Relaxed structures from a DFT study of the reaction GaH(g) → GaH* (adsorption of a growth species) on clean AlN(0001)-2×2 with Al adatoms

They can include metastable forms and reference structures, such as a clean host or a free molecule. Learned potentials proposed many of the starting structures, and made any amorphous part.

A slab (Al51B3F9GaH10N48), relaxed in r2SCAN+rVV10 with the first 45 atoms held:
122
Lattice="10.7519 0 0 -5.3759 9.3114 0 0 0 27.5" pbc="T T F"
F 3.006 1.156 6
F 8.248 2.026 6
F -0.502 3.026 6
F -2.37 4.259 6
F 2.872 5.129 6
F 4.874 6.13 6
F 3.006 7.363 6
F -2.504 8.233 6
F -0.502 9.234 6
B 3.584 0 6.457
B -1.792 3.104 6.457
B 3.584 6.208 6.457
H 8.96 0 6.987
H 0.896 1.552 6.987
H 6.272 1.552 6.987
H 3.584 3.104 6.987
H 0.896 4.656 6.987
H 6.272 4.656 6.987
H -1.792 6.208 6.987
H -4.48 7.76 6.987
H 0.896 7.76 6.987
N 3.584 0 7.997
N 8.96 0 7.997
N 0.896 1.552 7.997
N 6.272 1.552 7.997
N -1.792 3.104 7.997
N 3.584 3.104 7.997
N 0.896 4.656 7.997
N 6.272 4.656 7.997
N -1.792 6.208 7.997
N 3.584 6.208 7.997
N -4.48 7.76 7.997
N 0.896 7.76 7.997
Al 1.792 0 8.585
Al 7.168 0 8.585
Al -0.896 1.552 8.585
Al 4.48 1.552 8.585
Al 1.792 3.104 8.585
Al 7.168 3.104 8.585
Al -0.896 4.656 8.585
Al 4.48 4.656 8.585
Al -3.584 6.208 8.585
Al 1.792 6.208 8.585
Al -0.896 7.76 8.585
Al 4.48 7.76 8.585
N 1.779 0.006 10.47
N 7.17 0.001 10.46
N -0.889 1.547 10.473
N 4.486 1.562 10.471
N 1.79 3.1 10.467
N 7.158 3.108 10.474
N 4.487 4.648 10.474
N -0.89 4.659 10.471
N 1.786 6.207 10.467
N 7.163 6.202 10.464
N -0.887 7.753 10.466
N 4.48 7.766 10.472
Al 3.583 0 11.059
Al 8.96 0.005 11.097
Al 0.891 1.553 11.113
Al 6.276 1.552 11.093
Al 3.583 3.107 11.094
Al 8.957 3.101 11.075
Al 0.901 4.659 11.092
Al 6.267 4.651 11.113
Al -1.791 6.208 11.078
Al 3.583 6.203 11.078
Al -4.482 7.761 11.082
Al 0.904 7.758 11.094
N -1.796 6.21 12.946
N -1.795 9.309 12.935
N 8.959 0.011 12.973
N 6.282 1.547 12.968
N 0.888 1.557 13.017
N 3.574 3.107 12.973
N 8.951 3.101 12.962
N 0.906 4.658 12.968
N 6.264 4.652 13.017
N 3.584 6.197 12.963
N -4.475 7.758 12.951
N 0.913 7.761 12.973
Al 7.175 -0.001 13.616
Al 4.48 1.545 13.554
Al 9.828 1.56 13.614
Al 1.795 3.122 13.609
Al 7.173 3.085 13.604
Al -0.895 4.659 13.553
Al 4.452 4.65 13.614
Al -3.575 6.225 13.576
Al 1.801 6.208 13.61
Al -0.889 7.761 13.551
Al 4.481 7.758 13.565
Al -3.573 9.294 13.571
N 4.48 1.536 15.396
N -0.896 4.669 15.394
N -0.886 7.76 15.411
N 4.49 7.758 15.397
N 7.184 0.005 15.501
N 9.83 1.587 15.538
N 1.782 3.112 15.523
N 7.159 3.095 15.52
N 4.455 4.621 15.537
N -3.576 6.224 15.472
N 1.809 6.202 15.497
N -3.576 9.294 15.468
Al 0.893 1.531 15.925
Al 6.269 4.674 15.925
Al -1.774 6.23 16.086
Al 0.896 7.758 16.1
Al -1.775 9.288 16.087
Al 6.247 1.52 16.151
Al 3.575 3.023 16.187
Al -1.8 3.185 16.187
Al 0.871 4.688 16.151
Al 3.596 6.234 16.172
Al 6.253 7.759 16.164
Al 3.596 9.285 16.172
H 0.771 7.756 17.751
Al 4.495 1.407 18.032
Al -0.88 4.804 18.034
Al 4.513 7.76 17.985
Ga -0.805 7.747 18.695

A slab (Al51B3F9GaH10N48), relaxed in r2SCAN+rVV10 with the first 45 atoms held:
122
Lattice="10.7519 0 0 -5.3759 9.3114 0 0 0 27.5" pbc="T T F"
F 3.006 1.156 6
F 8.248 2.026 6
F -0.502 3.026 6
F -2.37 4.259 6
F 2.872 5.129 6
F 4.874 6.13 6
F 3.006 7.363 6
F -2.504 8.233 6
F -0.502 9.234 6
B 3.584 0 6.457
B -1.792 3.104 6.457
B 3.584 6.208 6.457
H 8.96 0 6.987
H 0.896 1.552 6.987
H 6.272 1.552 6.987
H 3.584 3.104 6.987
H 0.896 4.656 6.987
H 6.272 4.656 6.987
H -1.792 6.208 6.987
H -4.48 7.76 6.987
H 0.896 7.76 6.987
N 3.584 0 7.997
N 8.96 0 7.997
N 0.896 1.552 7.997
N 6.272 1.552 7.997
N -1.792 3.104 7.997
N 3.584 3.104 7.997
N 0.896 4.656 7.997
N 6.272 4.656 7.997
N -1.792 6.208 7.997
N 3.584 6.208 7.997
N -4.48 7.76 7.997
N 0.896 7.76 7.997
Al 1.792 0 8.585
Al 7.168 0 8.585
Al -0.896 1.552 8.585
Al 4.48 1.552 8.585
Al 1.792 3.104 8.585
Al 7.168 3.104 8.585
Al -0.896 4.656 8.585
Al 4.48 4.656 8.585
Al -3.584 6.208 8.585
Al 1.792 6.208 8.585
Al -0.896 7.76 8.585
Al 4.48 7.76 8.585
N 1.783 0.002 10.476
N -0.887 1.544 10.471
N 4.483 1.558 10.472
N 1.791 3.1 10.465
N 7.158 3.105 10.467
N 4.486 4.648 10.467
N -0.892 4.665 10.47
N -3.585 6.207 10.459
N 1.781 6.211 10.471
N -0.889 7.754 10.476
N 4.485 7.768 10.47
N 1.789 9.308 10.465
Al 8.959 0.002 11.088
Al 0.895 1.551 11.109
Al 6.273 1.555 11.089
Al 3.585 3.107 11.089
Al 8.958 3.103 11.064
Al 0.898 4.656 11.088
Al 6.273 4.657 11.1
Al -1.796 6.209 11.094
Al 3.584 6.206 11.065
Al -4.477 7.757 11.094
Al 0.896 7.758 11.109
Al -1.793 9.31 11.075
N 8.959 3.102 12.94
N 3.583 6.205 12.94
N 8.948 0.006 12.963
N 0.896 1.553 13.012
N 6.276 1.553 12.964
N 3.583 3.108 12.964
N 0.907 4.649 12.962
N 6.275 4.661 12.98
N -1.803 6.21 12.97
N -4.472 7.751 12.97
N 0.897 7.76 13.012
N -1.795 9.307 12.967
Al 7.172 0.021 13.603
Al 4.483 1.557 13.563
Al 9.829 1.557 13.582
Al 1.808 3.118 13.602
Al 7.176 3.108 13.587
Al -0.896 4.651 13.558
Al 4.48 4.665 13.588
Al 1.81 6.187 13.582
Al 7.165 6.202 13.634
Al -0.915 7.751 13.587
Al 4.476 7.758 13.559
Al -3.582 9.291 13.587
N 4.483 1.558 15.422
N -0.885 4.651 15.391
N 4.47 7.767 15.391
N 7.151 0.021 15.519
N 9.832 1.549 15.48
N 1.817 3.099 15.518
N 7.188 3.096 15.454
N 4.463 4.669 15.456
N -3.584 6.208 15.53
N 1.802 6.186 15.48
N -0.907 7.755 15.497
N -3.583 9.3 15.498
Al 0.873 1.549 15.921
Al 0.905 7.739 15.922
Al 3.587 0.007 16.088
Al 6.257 1.599 16.132
Al -1.788 3.13 16.135
Al 3.633 3.113 16.133
Al 3.604 6.224 16.136
Al 6.264 4.641 16.164
Al 0.875 4.65 16.168
Al -1.784 6.167 16.167
Al 6.233 7.745 16.168
Al 3.589 9.291 16.169
Al -0.885 4.637 17.979
Al 4.458 7.76 17.98
Al 4.385 1.381 18.054
Ga 5.636 3.53 18.268
H 5.499 3.307 19.811

A slab (Al51B3F9GaH10N48), relaxed in r2SCAN+rVV10 with the first 45 atoms held:
122
Lattice="10.7519 0 0 -5.3759 9.3114 0 0 0 27.5" pbc="T T F"
F 3.006 1.156 6
F 8.248 2.026 6
F -0.502 3.026 6
F -2.37 4.259 6
F 2.872 5.129 6
F 4.874 6.13 6
F 3.006 7.363 6
F -2.504 8.233 6
F -0.502 9.234 6
B 3.584 0 6.457
B -1.792 3.104 6.457
B 3.584 6.208 6.457
H 8.96 0 6.987
H 0.896 1.552 6.987
H 6.272 1.552 6.987
H 3.584 3.104 6.987
H 0.896 4.656 6.987
H 6.272 4.656 6.987
H -1.792 6.208 6.987
H -4.48 7.76 6.987
H 0.896 7.76 6.987
N 3.584 0 7.997
N 8.96 0 7.997
N 0.896 1.552 7.997
N 6.272 1.552 7.997
N -1.792 3.104 7.997
N 3.584 3.104 7.997
N 0.896 4.656 7.997
N 6.272 4.656 7.997
N -1.792 6.208 7.997
N 3.584 6.208 7.997
N -4.48 7.76 7.997
N 0.896 7.76 7.997
Al 1.792 0 8.585
Al 7.168 0 8.585
Al -0.896 1.552 8.585
Al 4.48 1.552 8.585
Al 1.792 3.104 8.585
Al 7.168 3.104 8.585
Al -0.896 4.656 8.585
Al 4.48 4.656 8.585
Al -3.584 6.208 8.585
Al 1.792 6.208 8.585
Al -0.896 7.76 8.585
Al 4.48 7.76 8.585
N 1.781 0.003 10.471
N -0.889 1.545 10.476
N 4.486 1.557 10.47
N 1.789 3.1 10.464
N 7.16 3.105 10.466
N 4.486 4.65 10.467
N -0.892 4.66 10.47
N 1.783 6.212 10.471
N 7.166 6.206 10.46
N -0.887 7.754 10.471
N 4.483 7.768 10.472
N 1.791 9.309 10.469
Al 8.961 0.002 11.095
Al 0.896 1.55 11.109
Al 6.275 1.558 11.094
Al 3.586 3.106 11.084
Al 8.954 3.103 11.075
Al 0.898 4.659 11.088
Al 6.273 4.651 11.1
Al -1.792 6.209 11.084
Al 3.584 6.205 11.07
Al -4.478 7.76 11.089
Al 0.895 7.758 11.109
Al -1.795 9.31 11.069
N 8.956 0.004 12.977
N 0.897 1.553 13.012
N 6.28 1.558 12.97
N 3.581 3.106 12.951
N 8.95 3.101 12.959
N 0.907 4.66 12.963
N 6.275 4.652 12.98
N -1.795 6.21 12.951
N 3.584 6.204 12.953
N -4.476 7.756 12.964
N 0.896 7.76 13.012
N -1.803 9.305 12.952
Al 7.168 0.021 13.593
Al 4.476 1.55 13.559
Al 9.837 1.564 13.588
Al 1.808 3.125 13.588
Al 7.167 3.109 13.629
Al 4.48 4.65 13.588
Al -0.896 4.657 13.559
Al -3.578 6.203 13.592
Al 1.81 6.194 13.597
Al -0.923 7.758 13.583
Al 4.483 7.751 13.562
Al -3.578 9.29 13.598
N 4.47 1.542 15.391
N -0.885 4.658 15.391
N 4.483 7.752 15.422
N 7.168 0.01 15.502
N 9.845 1.557 15.498
N 1.801 3.125 15.485
N 7.169 3.103 15.526
N 4.463 4.644 15.456
N -3.565 6.215 15.458
N 1.818 6.211 15.514
N -0.92 7.762 15.481
N -3.6 9.29 15.515
Al 0.905 1.57 15.921
Al 0.874 7.76 15.921
Al 3.605 3.087 16.136
Al -1.788 6.181 16.135
Al 3.632 6.198 16.133
Al 6.256 7.713 16.133
Al 3.588 9.303 16.088
Al 3.59 0.021 16.17
Al 6.232 1.565 16.169
Al -1.785 3.143 16.168
Al 0.874 4.661 16.168
Al 6.264 4.668 16.163
Al 4.458 1.555 17.98
Al -0.886 4.676 17.979
Al 4.386 7.927 18.052
Ga 5.637 5.778 18.269
H 5.505 6.012 19.811

A slab (Al51B3F9GaH10N48), relaxed in r2SCAN+rVV10 with the first 45 atoms held:
122
Lattice="10.7519 0 0 -5.3759 9.3114 0 0 0 27.5" pbc="T T F"
F 3.006 1.156 6
F 8.248 2.026 6
F -0.502 3.026 6
F -2.37 4.259 6
F 2.872 5.129 6
F 4.874 6.13 6
F 3.006 7.363 6
F -2.504 8.233 6
F -0.502 9.234 6
B 3.584 0 6.457
B -1.792 3.104 6.457
B 3.584 6.208 6.457
H 8.96 0 6.987
H 0.896 1.552 6.987
H 6.272 1.552 6.987
H 3.584 3.104 6.987
H 0.896 4.656 6.987
H 6.272 4.656 6.987
H -1.792 6.208 6.987
H -4.48 7.76 6.987
H 0.896 7.76 6.987
N 3.584 0 7.997
N 8.96 0 7.997
N 0.896 1.552 7.997
N 6.272 1.552 7.997
N -1.792 3.104 7.997
N 3.584 3.104 7.997
N 0.896 4.656 7.997
N 6.272 4.656 7.997
N -1.792 6.208 7.997
N 3.584 6.208 7.997
N -4.48 7.76 7.997
N 0.896 7.76 7.997
Al 1.792 0 8.585
Al 7.168 0 8.585
Al -0.896 1.552 8.585
Al 4.48 1.552 8.585
Al 1.792 3.104 8.585
Al 7.168 3.104 8.585
Al -0.896 4.656 8.585
Al 4.48 4.656 8.585
Al -3.584 6.208 8.585
Al 1.792 6.208 8.585
Al -0.896 7.76 8.585
Al 4.48 7.76 8.585
N 1.781 0.006 10.468
N 7.169 0 10.466
N -0.892 1.547 10.473
N 4.485 1.562 10.47
N 1.791 3.104 10.466
N 7.159 3.103 10.473
N 4.484 4.648 10.473
N -0.891 4.66 10.47
N 1.786 6.208 10.473
N 7.165 6.202 10.461
N -0.885 7.753 10.468
N 4.481 7.766 10.47
Al 3.584 0.001 11.06
Al 8.963 0.002 11.097
Al 0.892 1.557 11.102
Al 6.272 1.552 11.097
Al 3.584 3.104 11.097
Al 8.958 3.104 11.078
Al 6.268 4.648 11.102
Al 0.896 4.659 11.097
Al -1.79 6.207 11.08
Al 3.585 6.206 11.078
Al -4.481 7.761 11.08
Al 0.902 7.758 11.101
N -1.796 6.212 12.946
N -4.474 7.758 12.946
N -1.794 9.307 12.935
N 8.963 0.004 12.976
N 6.274 1.545 12.977
N 0.889 1.566 12.993
N 3.577 3.102 12.977
N 8.954 3.106 12.967
N 6.265 4.643 12.993
N 0.898 4.66 12.976
N 3.589 6.204 12.966
N 0.912 7.761 12.992
Al 7.182 0.011 13.604
Al 4.47 1.535 13.585
Al 9.838 1.56 13.599
Al 1.795 3.121 13.604
Al 7.172 3.086 13.599
Al -0.905 4.669 13.585
Al 4.462 4.651 13.599
Al -3.581 6.214 13.563
Al 1.808 6.197 13.598
Al -0.903 7.761 13.556
Al 4.496 7.758 13.585
Al -3.579 9.305 13.557
N 1.783 0.015 15.427
N 4.454 1.507 15.433
N -0.921 4.698 15.434
N 7.159 6.192 15.431
N -0.878 7.76 15.425
N 4.529 7.759 15.433
N 7.193 0.006 15.51
N 9.837 1.572 15.507
N 1.784 3.129 15.51
N 7.161 3.078 15.507
N 4.461 4.636 15.507
N 1.818 6.201 15.506
Al 0.895 1.551 15.935
Al 6.271 4.654 15.935
Al 0.896 7.758 15.938
Al 6.233 1.529 16.17
Al -1.792 3.149 16.17
Al 3.584 3.057 16.17
Al 0.858 4.679 16.17
Al 3.623 6.23 16.17
Al -1.829 6.272 16.159
Al -4.406 7.76 16.162
Al -1.829 9.246 16.159
Al 3.623 9.289 16.17
Al 4.469 1.528 18.012
Al -0.906 4.68 18.012
Al 4.505 7.76 18.012
Ga -2.68 7.761 18.203
H -2.679 7.761 19.756
